Relaxed surfaces of Pb4Bi3 (I-43d)

Miller indices refer to the conventional cell with roughly a = 9.7 Å. A slab's termination, or an adsorbate's site, needn't be the most stable one. Unless it was free, the lattice is the bulk crystal's, which may come from another functional.

A (100) slab (36 Bi and 48 Pb atoms), relaxed in r2SCAN+rVV10 with the first 32 atoms held:
84
Lattice="9.658 0 0 0 19.316 0 0 0 28.947" pbc="T T F"
Bi 4.829 3.622 12.059
Bi 0 6.036 12.059
Bi 4.829 13.28 12.059
Bi 0 15.694 12.059
Pb 1.648 3.181 12.826
Pb 3.181 6.477 12.826
Pb 1.648 12.839 12.826
Pb 3.181 16.135 12.826
Bi 2.414 0 13.266
Bi 2.414 9.658 13.266
Pb 5.596 0.767 13.707
Pb 8.891 8.891 13.707
Pb 5.596 10.425 13.707
Pb 8.891 18.549 13.707
Bi 8.451 2.414 14.474
Bi 6.036 7.244 14.474
Bi 8.451 12.073 14.474
Bi 6.036 16.902 14.474
Pb 5.596 4.062 15.24
Pb 8.891 5.596 15.24
Pb 5.596 13.72 15.24
Pb 8.891 15.254 15.24
Bi 2.414 4.829 15.681
Bi 2.414 14.487 15.681
Pb 1.648 1.648 16.121
Pb 3.181 8.01 16.121
Pb 1.648 11.306 16.121
Pb 3.181 17.668 16.121
Bi 4.829 1.207 16.888
Bi 0 8.451 16.888
Bi 4.829 10.865 16.888
Bi 0 18.109 16.888
Bi 6.146 3.203 6.908
Pb 8.405 1.388 7.953
Pb 6.18 8.303 7.969
Pb 5.234 18.947 7.971
Pb 8.326 11.313 8.094
Bi 8.036 17.573 8.099
Bi 7.23 14.281 8.33
Bi 7.452 5.469 8.377
Pb 4.047 4.099 9.027
Pb 0.828 5.602 9.022
Pb 4.2 13.71 8.989
Pb 0.683 15.07 9.011
Bi 3.646 7.297 9.514
Bi 1.184 2.537 9.599
Bi 1.319 12.002 9.625
Bi 3.569 16.738 9.568
Pb 0.832 8.867 10.545
Pb 0.812 18.362 10.503
Bi 7.189 0.011 10.55
Pb 3.875 0.927 10.622
Bi 7.314 9.642 10.64
Pb 4.143 10.429 10.589
Pb 8.053 12.862 11.118
Pb 6.344 6.526 11.223
Pb 6.413 16.064 11.153
Pb 8.057 3.282 11.323
Pb 8.057 11.205 17.624
Pb 6.344 7.961 17.724
Pb 8.053 1.625 17.829
Pb 6.413 17.739 17.794
Bi 7.314 4.845 18.307
Pb 3.875 13.56 18.325
Pb 4.143 4.058 18.358
Pb 0.832 5.62 18.402
Bi 7.189 14.476 18.397
Pb 0.812 15.441 18.444
Bi 1.319 2.485 19.322
Bi 1.184 11.95 19.348
Bi 3.646 7.19 19.433
Bi 3.569 17.065 19.379
Pb 0.828 8.885 19.925
Pb 4.047 10.388 19.92
Pb 0.683 18.733 19.936
Pb 4.2 0.777 19.958
Bi 7.23 0.206 20.617
Bi 7.452 9.018 20.57
Bi 8.036 16.23 20.848
Pb 8.326 3.174 20.853
Pb 6.18 6.184 20.978
Pb 8.405 13.099 20.994
Pb 5.234 14.856 20.976
Bi 6.146 11.284 22.039

A (100) slab (18 Bi and 24 Pb atoms), relaxed in r2SCAN+rVV10 with the first 14 atoms held:
42
Lattice="9.658 0 0 0 9.658 0 0 0 28.1801" pbc="T T F"
Pb 5.596 5.596 12.059
Pb 4.062 8.891 12.059
Bi 4.829 2.414 12.499
Pb 8.01 1.648 12.94
Pb 1.648 3.181 12.94
Bi 1.207 0 13.707
Bi 8.451 4.829 13.707
Pb 1.648 6.477 14.474
Pb 8.01 8.01 14.474
Bi 4.829 7.244 14.914
Pb 4.062 0.767 15.354
Pb 5.596 4.062 15.354
Bi 7.244 1.207 16.121
Bi 2.414 3.622 16.121
Pb 0.97 0.652 7.445
Pb 8.688 4.177 7.445
Bi 0 7.244 7.523
Pb 3.046 6.543 8.216
Pb 6.612 7.944 8.216
Bi 6 4.915 8.838
Bi 3.658 9.572 8.838
Pb 6.468 1.632 9.804
Pb 3.19 3.197 9.804
Bi 0 2.414 9.919
Pb 8.875 5.69 10.423
Pb 0.783 8.797 10.423
Bi 2.471 6.016 11.287
Bi 7.187 8.471 11.287
Pb 0.78 0.794 16.947
Pb 8.878 4.035 16.947
Bi 0 7.244 17.397
Pb 3.092 6.347 17.912
Pb 6.566 8.14 17.912
Bi 5.94 4.963 18.422
Bi 3.718 9.524 18.422
Pb 6.493 1.806 19.115
Pb 3.165 3.023 19.115
Bi 0 2.414 19.868
Pb 8.386 6.03 20.172
Pb 1.272 8.457 20.172
Bi 1.738 5.259 20.726
Bi 7.92 9.228 20.726

A (310) slab (24 Bi and 32 Pb atoms), relaxed in r2SCAN+rVV10 with the first 25 atoms held:
56
Lattice="9.658 0 0 -4.829 15.2706 0 0 0 26.398" pbc="T T F"
Bi -2.414 8.017 11.429
Bi 0 11.835 11.429
Pb 0.767 2.084 11.533
Pb 4.062 7.15 11.605
Pb 1.648 14.786 11.605
Bi 1.207 5.345 11.811
Pb 4.062 3.539 12.018
Pb -3.181 11.174 12.018
Pb 0.767 8.605 12.09
Bi 7.244 2.672 12.193
Bi 4.829 14.125 12.193
Pb -1.648 14.301 13.06
Bi 3.622 9.926 13.338
Pb -1.648 5.551 13.617
Bi 2.414 1.909 14.484
Bi 4.829 5.726 14.484
Pb 0.767 11.246 14.587
Pb 8.891 1.042 14.659
Pb 6.477 8.677 14.659
Bi 1.207 14.507 14.865
Pb 5.596 2.497 15.144
Pb 1.648 5.066 15.072
Pb 4.062 12.702 15.072
Bi 0 8.017 15.247
Bi -2.414 11.835 15.247
Bi -1.174 6.787 7.255
Pb 3.31 2.47 7.753
Bi 0.244 2.536 8.472
Pb 5.766 7.971 8.574
Bi 2.316 14.068 8.578
Pb 1.528 5.707 8.652
Pb -0.853 13.172 8.771
Bi 6.074 11.321 8.858
Pb -0.708 9.347 8.965
Pb 6.656 1.947 9.12
Pb -4.288 14.615 9.114
Bi 4.766 4.838 9.189
Bi 2.471 8.739 9.279
Pb 8.009 5.19 9.869
Bi 3.617 0.686 10.27
Pb 3.239 11.568 10.418
Pb 3.267 8.389 16.249
Bi -1.191 3.852 16.397
Pb -1.519 14.877 16.601
Bi 2.392 11.165 17.445
Pb 5.44 5.151 17.543
Pb -0.92 10.09 17.469
Bi 4.759 14.968 17.506
Pb 1.712 2.713 17.577
Pb -0.737 6.564 17.936
Bi 6.033 8.432 17.857
Bi 2.4 5.833 18.049
Pb 5.467 11.665 17.972
Pb 1.676 14.317 17.953
Bi 4.967 2.038 18.247
Pb 8.049 2.075 18.918

A (110) slab (12 Bi and 16 Pb atoms), relaxed in r2SCAN+rVV10:
28
Lattice="8.3641 0 0 -2.788 7.8857 0 0 0 28.1185" pbc="T T F"
Pb 5.244 3.609 7.466
Bi 2.246 4.431 7.89
Pb 0.916 1.631 8.644
Bi -1.869 6.148 8.77
Pb 1.224 7.025 9.51
Bi 6.196 1.539 9.667
Pb 3.835 3.81 10.541
Pb -0.326 4.133 10.673
Bi 2.078 1.223 11.502
Pb 5.183 6.959 11.535
Bi 2.016 5.923 12.417
Pb 5.171 1.314 12.853
Bi 6.184 4.417 13.298
Pb 0.929 3.039 13.874
Pb -0.465 6.982 14.245
Bi 7.578 0.474 14.82
Pb 3.777 5.257 15.266
Bi 3.41 1.98 15.701
Pb 6.577 3.016 16.584
Bi 0.684 5.165 16.617
Pb 1.068 0.191 17.445
Pb 2.441 7.753 17.577
Bi 4.802 5.482 18.452
Pb 2.618 3.082 18.608
Bi -0.475 2.205 19.348
Pb -0.478 5.574 19.474
Bi 3.64 0.488 20.229
Pb 3.85 7.552 20.653

A (411) slab (30 Bi and 40 Pb atoms), relaxed in r2SCAN+rVV10 with the first 28 atoms held:
70
Lattice="13.6585 0 0 -6.8292 14.487 0 0 0 25.6112" pbc="T T F"
Pb 0 5.596 10.645
Bi -0.854 8.853 10.983
Pb 4.499 4.28 11.113
Pb 10.244 6.77 11.06
Pb 1.085 11.523 11.113
Bi -1.707 13.28 11.267
Bi 4.268 10.463 11.552
Pb 6.829 1.572 11.783
Bi 7.683 4.829 12.121
Pb 10.244 2.746 12.198
Pb 2.33 0.256 12.252
Pb 5.745 7.499 12.252
Bi 8.537 9.256 12.406
Bi 2.561 6.439 12.69
Pb 6.829 12.035 12.921
Bi 12.805 0.805 13.259
Pb 3.415 13.209 13.336
Pb 1.085 3.475 13.39
Pb -2.33 10.718 13.39
Bi -1.707 5.231 13.544
Bi 4.268 2.415 13.828
Pb 0 8.01 14.059
Bi 0.854 11.268 14.397
Pb 9.159 6.694 14.528
Pb 3.415 9.185 14.474
Pb -1.085 13.938 14.528
Bi 8.537 1.207 14.682
Bi -4.268 12.877 14.967
Pb -0.166 3.424 7.533
Bi 0.919 6.321 7.634
Pb 3.572 4.42 7.807
Pb 8.996 2.043 7.922
Pb -1.06 8.763 7.877
Bi 1.499 10.802 8.005
Bi 9.417 8.018 8.253
Pb 0.008 13.603 8.577
Bi 6.003 2.38 8.801
Pb 3.314 0.039 8.891
Pb 4.316 12.097 8.912
Pb 7.787 5.295 8.961
Bi 5.068 6.874 9.129
Bi 11.041 3.986 9.395
Pb 6.938 9.551 9.576
Pb 2.271 8.303 9.838
Bi 7.604 12.807 9.833
Bi 1.859 2.705 9.903
Pb 12.621 1.065 10.024
Pb -3.468 10.673 10.005
Bi 2.647 14.481 10.24
Pb 6.866 3.961 15.107
Pb 3.322 5.509 15.596
Pb 8.033 10.035 15.569
Pb 11.315 2.335 15.894
Bi 6.086 7.282 15.934
Bi 5.102 11.889 15.935
Pb 0.576 0.509 16.118
Bi -2.623 8.93 16.174
Bi 1.117 3.49 16.648
Pb -1.091 5.808 16.565
Pb 2.139 13.292 16.734
Bi 1.609 7.863 16.914
Pb 4.344 2.256 16.979
Bi 9.389 4.862 17.18
Pb -0.126 10.626 17.258
Pb 8.009 2.016 17.736
Pb 4.393 9.263 17.661
Pb -3.351 11.726 17.699
Bi -1.086 13.915 17.703
Bi 5.004 14.28 17.903
Bi 6.389 4.923 18.068

A (611) slab (42 Bi and 56 Pb atoms), relaxed in r2SCAN+rVV10 with the first 38 atoms held:
98
Lattice="13.6585 0 0 0 21.0491 0 0 0 25.3372" pbc="T T F"
Pb 9.159 2.392 10.596
Pb 4.499 12.916 10.596
Bi 5.122 7.478 11.343
Bi 8.537 18.003 11.343
Pb 7.914 5.715 11.38
Pb 5.745 16.24 11.38
Bi 5.976 3.047 11.539
Bi 7.683 13.571 11.539
Pb 6.829 10.296 11.555
Pb 6.829 20.821 11.555
Pb 3.415 0.984 11.84
Pb 10.244 11.509 11.84
Bi 11.098 4.708 11.93
Bi 2.561 15.233 11.93
Pb 2.33 9.039 12.163
Pb 11.328 19.563 12.163
Pb 12.574 1.838 12.946
Bi 1.707 3.601 12.909
Pb 1.085 12.362 12.946
Bi 11.951 14.125 12.909
Pb 0 6.419 13.121
Bi 12.805 9.694 13.105
Pb 0 16.943 13.121
Bi 0.854 20.218 13.105
Pb 10.244 7.631 13.407
Pb 3.415 18.156 13.407
Bi 9.39 0.831 13.497
Bi 4.268 11.355 13.497
Pb 4.499 5.161 13.73
Pb 9.159 15.686 13.73
Pb 5.745 8.485 14.513
Bi 8.537 10.248 14.476
Pb 7.914 19.009 14.513
Bi 5.122 20.772 14.476
Pb 6.829 2.541 14.688
Bi 7.683 5.816 14.672
Pb 6.829 13.066 14.688
Bi 5.976 16.341 14.672
Bi 4.281 5.671 7.281
Bi 9.378 16.196 7.281
Pb 8.896 10.241 7.82
Pb 4.762 20.766 7.82
Pb 5.87 3.087 8.358
Bi 8.637 4.679 8.425
Pb 7.789 13.612 8.358
Bi 5.021 15.204 8.425
Bi 7.745 0.203 8.549
Pb 6.684 7.277 8.48
Bi 5.914 10.727 8.549
Pb 6.975 17.801 8.48
Pb 3.331 8.419 8.788
Pb 10.328 18.944 8.788
Bi 2.6 1.801 8.911
Bi 11.058 12.326 8.911
Pb 11.239 6.284 9.231
Pb 2.419 16.809 9.231
Bi 11.812 0.712 9.813
Bi 1.846 11.236 9.813
Bi 0.753 6.851 9.94
Pb 12.741 9.712 9.857
Bi 12.905 17.375 9.94
Pb 0.917 20.237 9.857
Pb 13.637 3.535 10.134
Pb 3.41 4.842 10.096
Pb 0.021 14.06 10.134
Pb 10.249 15.367 10.096
Bi 9.485 8.616 10.388
Bi 4.174 19.141 10.388
Pb 2.079 1.311 15.177
Pb 10.363 3.741 15.158
Bi 2.524 7.435 15.184
Pb 11.58 11.836 15.177
Pb 3.296 14.266 15.158
Bi 11.134 17.959 15.184
Pb 0.797 4.617 15.913
Pb 12.862 15.142 15.913
Bi 11.791 6.519 16.062
Pb 13.647 9.113 16.077
Bi 1.868 17.043 16.062
Pb 0.011 19.638 16.077
Bi 12.735 1.866 16.298
Bi 0.924 12.39 16.298
Bi 4.129 3.622 16.534
Pb 3.539 10.478 16.476
Bi 9.529 14.147 16.534
Pb 10.119 21.002 16.476
Pb 8.897 7.961 16.705
Pb 4.762 18.485 16.705
Pb 5.669 0.899 17.447
Pb 7.989 11.424 17.447
Bi 8.384 2.422 17.461
Bi 5.274 12.947 17.461
Pb 6.711 5.26 17.586
Pb 6.947 15.785 17.586
Bi 5.777 8.515 17.705
Bi 7.881 19.04 17.705
Pb 3.454 6.424 17.955
Pb 10.204 16.949 17.955

A (211) slab (18 Bi and 24 Pb atoms), relaxed in r2SCAN+rVV10 with the first 18 atoms held:
42
Lattice="8.3641 0 0 0 13.6585 0 0 0 26.3815" pbc="T T F"
Pb 6.527 0 11.173
Pb 2.345 6.829 11.173
Pb 7.921 9.159 11.266
Pb 3.739 11.328 11.266
Pb 1.328 3.415 11.892
Pb 5.51 3.415 11.892
Bi 3.485 0.854 12.385
Bi 7.667 5.976 12.385
Pb 5.133 7.914 13.237
Pb 0.951 12.574 13.237
Bi 2.091 9.39 13.371
Bi 6.273 11.098 13.371
Bi 7.667 1.707 13.863
Bi 3.485 5.122 13.863
Pb 5.133 0 15.116
Pb 0.951 6.829 15.116
Pb 2.345 2.33 15.209
Pb 6.527 4.499 15.209
Pb 7.826 0.16 7.539
Pb 3.644 6.669 7.539
Pb 2.817 10.241 8.019
Pb 6.999 10.247 8.019
Bi 0.836 7.677 8.475
Bi 5.018 12.81 8.475
Pb 2.571 1.18 9.325
Pb 6.753 5.649 9.325
Bi 7.759 2.551 9.515
Bi 3.577 4.278 9.515
Bi 4.917 8.555 9.739
Bi 0.735 11.933 9.739
Pb 4.003 10.219 15.868
Pb 8.185 10.269 15.868
Bi 6.197 7.635 16.238
Bi 2.015 12.852 16.238
Pb 7.811 1.301 17.024
Pb 3.629 5.528 17.024
Bi 4.866 2.553 17.219
Bi 0.684 4.277 17.219
Bi 2.015 8.533 17.875
Bi 6.197 11.955 17.875
Pb 5.044 9.093 18.741
Pb 0.862 11.394 18.741

A (321) slab (24 Bi and 32 Pb atoms), relaxed in r2SCAN+rVV10 with the first 24 atoms held:
56
Lattice="8.3641 0 0 -2.788 20.8637 0 0 0 24.523" pbc="T T F"
Bi 3.485 3.539 10.84
Pb 5.133 6.399 10.753
Pb 2.345 19.137 11.102
Bi 2.091 7.824 11.163
Bi 3.485 13.04 11.163
Pb 1.328 15.648 11.163
Pb 5.51 15.648 11.163
Bi 6.273 9.5 11.485
Pb 2.345 0.544 11.633
Pb 0.951 10.975 11.633
Pb 6.527 2.674 12.043
Bi -0.697 18.069 12.131
Pb 0.951 4.979 12.392
Bi -0.697 13.599 12.776
Pb 5.133 19.812 13.334
Bi 3.485 16.952 13.421
Bi 4.879 0.373 13.744
Bi 6.273 5.588 13.744
Pb -0.066 8.196 13.744
Pb 4.116 8.196 13.744
Pb 5.133 11.685 13.683
Bi 0.697 2.049 14.067
Pb 3.739 3.524 14.215
Pb 2.345 13.956 14.215
Pb 3.625 19.98 7.598
Bi 5.503 6.833 7.653
Pb 2.462 14.212 8.276
Pb 1.737 2.249 8.476
Bi 1.201 11.256 8.547
Bi -0.502 15.192 8.524
Pb 5.684 2.588 8.648
Bi 0.719 20.518 8.622
Pb 2.542 5.82 8.707
Bi 3.736 17.18 8.943
Pb -1.458 18.114 9.041
Pb -0.365 8.496 9.075
Pb 4.023 9.418 9.165
Bi 7.591 5.025 9.256
Pb -1.608 12.45 9.837
Bi 7.827 0.58 9.97
Bi 2.118 10.597 14.794
Pb -1.913 15.83 14.832
Pb 0.805 18.048 14.984
Bi 1.945 6.151 15.473
Pb -0.593 12.425 15.788
Bi 6.25 9.37 15.976
Pb 2.766 0.618 16.062
Pb 7.711 4.161 16.131
Bi -2.244 18.922 16.144
Pb 6.856 0.825 16.17
Bi 4.743 13.542 16.376
Pb 4.95 6.309 16.565
Pb 3.656 16.546 16.568
Bi 0.687 15.289 16.654
Pb 0.855 8.757 16.931
Bi 4.736 3.063 17.157
